Relaxed structures from a DFT study of adsorbed atomic N on the (100) surface of Cu (Fm-3m); unreconstructed, with the step along [011], on the vicinal (9 -1 1) surface with terraces 11.4 Å wide, one N per 7.6 Å of step

They can include metastable forms, forms that only their symmetry keeps from distorting, and reference structures, such as a clean host or a free molecule. Many lattices were held, and may come from another functional.

A slab (81 Cu and 1 N atoms), relaxed in PBEsol with the first 39 atoms held:
82
Lattice="7.5721 0 0 3.786 11.4974 0 0 0 24.2" pbc="T T F"
Cu 1.262 2.078 5.507
Cu 3.786 2.078 5.507
Cu 6.31 2.078 5.507
Cu 3.786 4.571 5.898
Cu 6.31 4.571 5.898
Cu 8.834 4.571 5.898
Cu 3.786 7.065 6.29
Cu 6.31 7.065 6.29
Cu 8.834 7.065 6.29
Cu 3.786 9.558 6.682
Cu 6.31 9.558 6.682
Cu 8.834 9.558 6.682
Cu 2.524 0.554 7.074
Cu 5.048 0.554 7.074
Cu 7.572 0.554 7.074
Cu 2.524 3.048 7.466
Cu 5.048 3.048 7.466
Cu 7.572 3.048 7.466
Cu 2.524 5.541 7.857
Cu 5.048 5.541 7.857
Cu 7.572 5.541 7.857
Cu 5.048 8.034 8.249
Cu 7.572 8.034 8.249
Cu 10.096 8.034 8.249
Cu 5.048 10.528 8.641
Cu 7.572 10.528 8.641
Cu 10.096 10.528 8.641
Cu 1.262 1.524 9.033
Cu 3.786 1.524 9.033
Cu 6.31 1.524 9.033
Cu 3.786 4.017 9.425
Cu 6.31 4.017 9.425
Cu 8.834 4.017 9.425
Cu 3.786 6.511 9.816
Cu 6.31 6.511 9.816
Cu 8.834 6.511 9.816
Cu 3.786 9.004 10.208
Cu 6.31 9.004 10.208
Cu 8.834 9.004 10.208
Cu 2.523 0.005 10.61
Cu 5.048 0.003 10.612
Cu 7.573 0.005 10.61
Cu 2.522 2.485 11.007
Cu 5.048 2.487 11.01
Cu 7.574 2.485 11.007
Cu 2.524 4.974 11.385
Cu 5.048 4.975 11.388
Cu 7.572 4.974 11.385
Cu 2.524 7.474 11.777
Cu 5.048 7.469 11.776
Cu 7.572 7.474 11.777
Cu 5.048 9.973 12.173
Cu 7.573 9.982 12.175
Cu 10.095 9.982 12.175
Cu 1.262 0.946 12.598
Cu 3.782 0.953 12.604
Cu 6.314 0.953 12.604
Cu 1.262 3.456 12.968
Cu 3.787 3.451 12.97
Cu 6.309 3.451 12.97
Cu 3.779 5.934 13.349
Cu 6.317 5.934 13.349
Cu 8.834 5.949 13.341
Cu 3.79 8.439 13.715
Cu 6.306 8.439 13.715
Cu 8.834 8.458 13.714
Cu 3.779 10.953 14.179
Cu 6.317 10.953 14.179
Cu 8.834 10.986 14.201
Cu 5.048 1.95 14.499
Cu 2.564 1.903 14.571
Cu 7.532 1.903 14.571
Cu 5.048 4.44 14.873
Cu 2.565 4.468 14.961
Cu 7.531 4.468 14.961
N 1.262 3.123 15.194
Cu 2.531 6.931 15.241
Cu 5.048 6.887 15.248
Cu 7.565 6.931 15.241
Cu 5.048 9.348 15.582
Cu 7.574 9.37 15.59
Cu 10.094 9.37 15.59

A slab (81 Cu and 1 N atoms), relaxed in PBEsol with the first 39 atoms held:
82
Lattice="7.5721 0 0 3.786 11.4974 0 0 0 24.2" pbc="T T F"
Cu 1.262 2.078 5.507
Cu 3.786 2.078 5.507
Cu 6.31 2.078 5.507
Cu 3.786 4.571 5.898
Cu 6.31 4.571 5.898
Cu 8.834 4.571 5.898
Cu 3.786 7.065 6.29
Cu 6.31 7.065 6.29
Cu 8.834 7.065 6.29
Cu 3.786 9.558 6.682
Cu 6.31 9.558 6.682
Cu 8.834 9.558 6.682
Cu 2.524 0.554 7.074
Cu 5.048 0.554 7.074
Cu 7.572 0.554 7.074
Cu 2.524 3.048 7.466
Cu 5.048 3.048 7.466
Cu 7.572 3.048 7.466
Cu 2.524 5.541 7.857
Cu 5.048 5.541 7.857
Cu 7.572 5.541 7.857
Cu 5.048 8.034 8.249
Cu 7.572 8.034 8.249
Cu 10.096 8.034 8.249
Cu 5.048 10.528 8.641
Cu 7.572 10.528 8.641
Cu 10.096 10.528 8.641
Cu 1.262 1.524 9.033
Cu 3.786 1.524 9.033
Cu 6.31 1.524 9.033
Cu 3.786 4.017 9.425
Cu 6.31 4.017 9.425
Cu 8.834 4.017 9.425
Cu 3.786 6.511 9.816
Cu 6.31 6.511 9.816
Cu 8.834 6.511 9.816
Cu 3.786 9.004 10.208
Cu 6.31 9.004 10.208
Cu 8.834 9.004 10.208
Cu 0 0.002 10.61
Cu 6.313 11.496 10.61
Cu 8.831 11.496 10.61
Cu 2.525 2.479 11.005
Cu 5.047 2.479 11.005
Cu 7.572 2.484 11.001
Cu 2.524 4.978 11.376
Cu 5.048 4.978 11.376
Cu 7.572 4.974 11.375
Cu 2.523 7.482 11.767
Cu 5.049 7.482 11.767
Cu 7.572 7.48 11.772
Cu 5.053 9.982 12.189
Cu 7.572 9.974 12.193
Cu 10.091 9.982 12.189
Cu 1.255 0.95 12.592
Cu 6.317 0.95 12.592
Cu 3.786 0.957 12.601
Cu 1.266 3.454 12.956
Cu 3.786 3.476 12.955
Cu 6.306 3.454 12.956
Cu 6.314 5.942 13.321
Cu 8.83 5.942 13.321
Cu 3.786 5.968 13.325
Cu 3.786 8.444 13.714
Cu 6.303 8.437 13.721
Cu 8.841 8.437 13.721
Cu 3.786 10.941 14.191
Cu 6.258 10.941 14.266
Cu 8.886 10.941 14.266
Cu 7.572 1.95 14.486
Cu 2.46 2.037 14.581
Cu 5.112 2.037 14.581
N 3.786 0.726 14.742
Cu 7.572 4.395 14.86
Cu 2.515 4.474 14.856
Cu 5.057 4.474 14.856
Cu 2.523 6.904 15.244
Cu 5.049 6.904 15.244
Cu 7.572 6.857 15.236
Cu 5.029 9.312 15.619
Cu 7.572 9.258 15.624
Cu 10.115 9.312 15.619

A slab (81 Cu and 1 N atoms), relaxed in PBEsol with the first 39 atoms held:
82
Lattice="7.5721 0 0 3.786 11.4974 0 0 0 24.2" pbc="T T F"
Cu 1.262 2.078 5.507
Cu 3.786 2.078 5.507
Cu 6.31 2.078 5.507
Cu 3.786 4.571 5.898
Cu 6.31 4.571 5.898
Cu 8.834 4.571 5.898
Cu 3.786 7.065 6.29
Cu 6.31 7.065 6.29
Cu 8.834 7.065 6.29
Cu 3.786 9.558 6.682
Cu 6.31 9.558 6.682
Cu 8.834 9.558 6.682
Cu 2.524 0.554 7.074
Cu 5.048 0.554 7.074
Cu 7.572 0.554 7.074
Cu 2.524 3.048 7.466
Cu 5.048 3.048 7.466
Cu 7.572 3.048 7.466
Cu 2.524 5.541 7.857
Cu 5.048 5.541 7.857
Cu 7.572 5.541 7.857
Cu 5.048 8.034 8.249
Cu 7.572 8.034 8.249
Cu 10.096 8.034 8.249
Cu 5.048 10.528 8.641
Cu 7.572 10.528 8.641
Cu 10.096 10.528 8.641
Cu 1.262 1.524 9.033
Cu 3.786 1.524 9.033
Cu 6.31 1.524 9.033
Cu 3.786 4.017 9.425
Cu 6.31 4.017 9.425
Cu 8.834 4.017 9.425
Cu 3.786 6.511 9.816
Cu 6.31 6.511 9.816
Cu 8.834 6.511 9.816
Cu 3.786 9.004 10.208
Cu 6.31 9.004 10.208
Cu 8.834 9.004 10.208
Cu 0 0.001 10.609
Cu 6.312 11.496 10.605
Cu 8.832 11.496 10.605
Cu 2.519 2.484 11
Cu 5.054 2.484 11
Cu 7.572 2.483 11.003
Cu 2.523 4.979 11.387
Cu 5.049 4.979 11.387
Cu 7.572 4.98 11.389
Cu 2.523 7.476 11.774
Cu 5.049 7.476 11.774
Cu 7.572 7.476 11.782
Cu 5.048 9.977 12.186
Cu 7.572 9.978 12.18
Cu 10.096 9.977 12.186
Cu 1.262 0.944 12.593
Cu 3.786 0.948 12.581
Cu 6.31 0.944 12.593
Cu 3.786 3.441 12.956
Cu 1.257 3.452 12.959
Cu 6.315 3.452 12.959
Cu 3.786 5.934 13.342
Cu 6.301 5.95 13.357
Cu 8.843 5.95 13.357
Cu 3.786 8.428 13.706
Cu 6.311 8.445 13.718
Cu 8.833 8.445 13.718
Cu 3.786 10.979 14.197
Cu 6.304 10.975 14.201
Cu 8.84 10.975 14.201
Cu 2.525 1.946 14.493
Cu 5.047 1.946 14.493
Cu 7.572 1.967 14.498
Cu 2.517 4.41 14.86
Cu 5.055 4.41 14.86
Cu 7.572 4.454 14.877
Cu 7.572 6.924 15.243
Cu 2.496 6.851 15.326
Cu 5.076 6.851 15.326
Cu 5.102 9.382 15.629
Cu 7.572 9.406 15.585
Cu 10.042 9.382 15.629
N 3.786 8.085 15.978

A slab (81 Cu and 1 N atoms), relaxed in PBEsol with the first 39 atoms held:
82
Lattice="7.5721 0 0 3.786 11.4974 0 0 0 24.2" pbc="T T F"
Cu 1.262 2.078 5.507
Cu 3.786 2.078 5.507
Cu 6.31 2.078 5.507
Cu 3.786 4.571 5.898
Cu 6.31 4.571 5.898
Cu 8.834 4.571 5.898
Cu 3.786 7.065 6.29
Cu 6.31 7.065 6.29
Cu 8.834 7.065 6.29
Cu 3.786 9.558 6.682
Cu 6.31 9.558 6.682
Cu 8.834 9.558 6.682
Cu 2.524 0.554 7.074
Cu 5.048 0.554 7.074
Cu 7.572 0.554 7.074
Cu 2.524 3.048 7.466
Cu 5.048 3.048 7.466
Cu 7.572 3.048 7.466
Cu 2.524 5.541 7.857
Cu 5.048 5.541 7.857
Cu 7.572 5.541 7.857
Cu 5.048 8.034 8.249
Cu 7.572 8.034 8.249
Cu 10.096 8.034 8.249
Cu 5.048 10.528 8.641
Cu 7.572 10.528 8.641
Cu 10.096 10.528 8.641
Cu 1.262 1.524 9.033
Cu 3.786 1.524 9.033
Cu 6.31 1.524 9.033
Cu 3.786 4.017 9.425
Cu 6.31 4.017 9.425
Cu 8.834 4.017 9.425
Cu 3.786 6.511 9.816
Cu 6.31 6.511 9.816
Cu 8.834 6.511 9.816
Cu 3.786 9.004 10.208
Cu 6.31 9.004 10.208
Cu 8.834 9.004 10.208
Cu 5.048 0.003 10.608
Cu 3.786 11.496 10.606
Cu 6.311 11.496 10.606
Cu 2.521 2.479 10.998
Cu 5.048 2.494 10.993
Cu 7.575 2.479 10.998
Cu 2.526 4.982 11.373
Cu 5.048 4.99 11.379
Cu 7.57 4.982 11.373
Cu 2.521 7.493 11.775
Cu 5.048 7.483 11.768
Cu 7.575 7.493 11.775
Cu 5.048 9.974 12.175
Cu 7.583 9.993 12.198
Cu 10.085 9.993 12.198
Cu 1.262 0.937 12.591
Cu 3.795 0.958 12.587
Cu 6.301 0.958 12.587
Cu 1.262 3.457 12.939
Cu 3.781 3.465 12.943
Cu 6.315 3.465 12.943
Cu 8.834 5.946 13.325
Cu 3.785 5.959 13.326
Cu 6.312 5.959 13.326
Cu 3.784 8.445 13.724
Cu 6.313 8.445 13.724
Cu 8.834 8.448 13.729
Cu 3.806 10.96 14.181
Cu 6.29 10.96 14.181
Cu 8.834 11.085 14.301
Cu 2.518 1.957 14.473
Cu 5.048 2.033 14.493
Cu 7.578 1.957 14.473
Cu 2.521 4.426 14.847
Cu 7.575 4.426 14.847
Cu 5.048 4.473 14.849
Cu 2.532 6.885 15.233
Cu 5.048 6.932 15.246
Cu 7.564 6.885 15.233
Cu 5.048 9.335 15.609
Cu 7.483 9.305 15.69
Cu 10.185 9.305 15.69
N 8.834 10.443 16.039
